Relaxed structures from a DFT study of an adlayer of CH on Al-terminated γ-TiAl(110)

They can include metastable forms and reference structures, such as a clean host or a free molecule. Learned potentials proposed many of the starting structures, and made any amorphous part.

A slab (Al48C15H15Ti36), relaxed in rev-vdW-DF2 with the first 48 atoms held:
114
Lattice="12.1905 0 0 -4.0635 11.2331 0 0 0 25" pbc="T T F"
Al 0 1.404 6
Al 4.064 1.404 6
Al 8.127 1.404 6
Al 0 4.212 6
Al 4.064 4.212 6
Al 8.127 4.212 6
Al 0 7.021 6
Al 4.064 7.021 6
Al 8.127 7.021 6
Al 0 9.829 6
Al 4.064 9.829 6
Al 8.127 9.829 6
Ti 2.032 0 7.404
Ti 6.095 0 7.404
Ti 10.159 0 7.404
Ti 2.032 2.808 7.404
Ti 6.095 2.808 7.404
Ti 10.159 2.808 7.404
Ti -2.032 5.617 7.404
Ti 2.032 5.617 7.404
Ti 6.095 5.617 7.404
Ti -2.032 8.425 7.404
Ti 2.032 8.425 7.404
Ti 6.095 8.425 7.404
Al 0 1.404 8.808
Al 4.064 1.404 8.808
Al 8.127 1.404 8.808
Al 0 4.212 8.808
Al 4.064 4.212 8.808
Al 8.127 4.212 8.808
Al 0 7.021 8.808
Al 4.064 7.021 8.808
Al 8.127 7.021 8.808
Al 0 9.829 8.808
Al 4.064 9.829 8.808
Al 8.127 9.829 8.808
Ti 2.032 0 10.212
Ti 6.095 0 10.212
Ti 10.159 0 10.212
Ti 2.032 2.808 10.212
Ti 6.095 2.808 10.212
Ti 10.159 2.808 10.212
Ti -2.032 5.617 10.212
Ti 2.032 5.617 10.212
Ti 6.095 5.617 10.212
Ti -2.032 8.425 10.212
Ti 2.032 8.425 10.212
Ti 6.095 8.425 10.212
Al 4.048 7.03 11.487
Al -0.077 1.459 11.625
Al 4.099 4.101 11.618
Al 8.134 4.26 11.635
Al 0.082 7.049 11.624
Al 8.125 7.032 11.604
Al 8.097 9.846 11.565
Al 4.101 1.354 11.704
Al 8.142 1.386 11.699
Al -0.066 4.232 11.71
Al 4.055 9.81 11.721
Al 0.072 9.878 11.683
Ti 1.986 2.78 12.829
Ti -2.001 8.503 12.775
Ti 1.877 0.055 12.912
Ti -1.99 5.766 12.905
Ti 10.183 0.053 13.015
Ti 2.106 5.49 13.174
Ti 6.22 8.411 13.22
Ti 6.423 2.779 13.395
Ti 5.43 5.659 13.392
Ti 9.964 3.133 13.875
Al 3.619 7.486 13.952
Ti 0.782 8.411 14.075
Al 7.876 4.947 14.211
Al 8.242 10.006 14.302
Al 4.024 3.644 14.413
Al 0.198 1.647 14.487
C 6.797 6.573 14.633
Al 3.603 0.767 14.713
C 2 3.459 14.666
Al 0.161 4.529 14.678
C 3.867 5.646 14.707
C 10.36 0.97 14.769
Al 8.361 1.252 14.807
C 9.825 5.33 14.789
Al 8.565 7.412 14.819
C 2.669 8.943 14.776
Al 4.434 9.865 14.775
C 5.132 1.996 14.935
C 7.946 3.122 14.867
C 6.404 9.549 14.879
C 0.764 6.438 15.009
Ti 2.074 11.027 15.048
C 1.496 0.14 15.08
Al -1.147 6.928 15.295
C -0.86 3.063 15.421
Al -1.566 9.557 15.41
C 0.262 10.227 15.515
H 6.262 6.611 15.6
H 2.009 3.562 15.771
H 3.606 5.787 15.776
H 2.487 8.68 15.847
H 10.499 0.859 15.857
H 5.596 2.117 15.938
H 9.715 5.052 15.851
H 1.451 6.477 15.878
H 6.531 9.852 15.937
H 7.8 3.201 15.969
H 1.437 0.501 16.13
C 7.666 0.011 16.192
C -2.444 8.052 16.299
H 11.024 2.921 16.466
H 0.745 10.202 16.535
H 4.158 11.188 17.14
H -2.742 8.018 17.358
